Relaxed surfaces of ScTi5N4 (C2/m)

Miller indices refer to the conventional cell with roughly a = 13.0 Å, b = 3.1 Å, c = 6.2 Å, beta = 105.1°. A slab's termination, or an adsorbate's site, needn't be the most stable one. Unless it was free, the lattice is the bulk crystal's, which may come from another functional.

A (100) slab (12 N, 3 Sc and 15 Ti atoms), relaxed in r2SCAN with the first 12 atoms held:
30
Lattice="3.045 0 0 0 6.1516 0 0 0 31.613" pbc="T T F"
N 1.523 4.389 11.711
Ti 1.523 1.304 13.676
N 0 2.745 13.783
Ti 1.523 4.159 13.797
N 1.523 1.119 15.725
Ti 0 5.857 15.711
Ti 0 2.56 15.832
N 0 5.626 17.797
Sc 1.523 1.088 17.867
N 0 2.702 17.937
Ti 1.523 4.164 17.867
Ti 0 5.768 19.901
N 1.523 4.366 7.399
Ti 0 2.98 7.52
Ti 0 5.746 7.706
Ti 1.523 1.351 9.521
N 0 2.79 9.512
Ti 1.523 4.245 9.575
N 1.523 1.157 11.589
Sc 0 2.782 11.638
Ti 0 5.847 11.678
N 1.523 1.066 19.999
Ti 0 2.476 20.039
Ti 1.523 4.204 21.902
Ti 1.523 0.848 22.022
N 0 5.596 21.997
Ti 0 2.506 23.817
N 1.523 3.964 24.01
N 1.523 1.066 24.102
Sc 0 5.577 24.121

A (11-2) slab (20 N, 5 Sc and 25 Ti atoms), relaxed in r2SCAN:
50
Lattice="6.6277 0 0 2.9656 8.1324 0 0 0 23.7165" pbc="T T F"
N 7.329 2.151 7.437
N 2.229 6.006 7.445
N 4.997 7.417 7.447
N 4.589 0.75 7.463
Sc 9.581 8.126 7.506
Ti 4.219 5.547 7.632
Ti 6.954 6.874 7.61
Ti 2.627 1.252 7.676
Ti 5.36 2.647 7.654
Ti 8.109 4.095 7.695
Ti 4.687 0.707 9.617
Ti 4.953 7.478 9.619
N 2.72 1.305 9.723
Sc 7.326 2 9.717
N 5.317 2.724 9.696
N 8.028 4.123 9.661
Ti 5.998 4.692 9.743
Ti 8.842 6.113 9.693
N 2.955 8.062 9.726
Ti 3.347 3.31 9.761
Ti 2.723 1.376 11.774
Ti 5.386 2.755 11.762
N 6.004 4.767 11.833
N 8.724 6.152 11.799
N 7.33 1.949 11.918
N 3.421 3.334 11.883
Sc 8.027 4.05 11.858
Ti 6.703 6.725 11.942
Ti 9.51 8.117 11.858
Ti 4.04 5.346 11.955
N 6.471 0.039 13.991
Ti 7.211 1.988 14.024
Ti 3.428 3.409 13.974
Ti 6.079 4.791 13.955
N 4.108 5.377 14.02
Sc 8.727 6.101 13.999
N 6.706 6.796 13.993
Ti 4.473 0.623 14.098
N 8.026 3.978 14.055
Ti 4.739 7.394 14.1
Ti 7.945 4.006 16.021
Ti 6.798 6.848 16.04
Ti 2.472 1.227 16.106
Ti 5.207 2.554 16.085
Ti 4.066 5.454 16.063
Sc 9.438 8.108 16.211
N 4.429 0.684 16.269
N 7.197 2.095 16.272
N 8.725 5.95 16.28
N 4.836 7.351 16.253
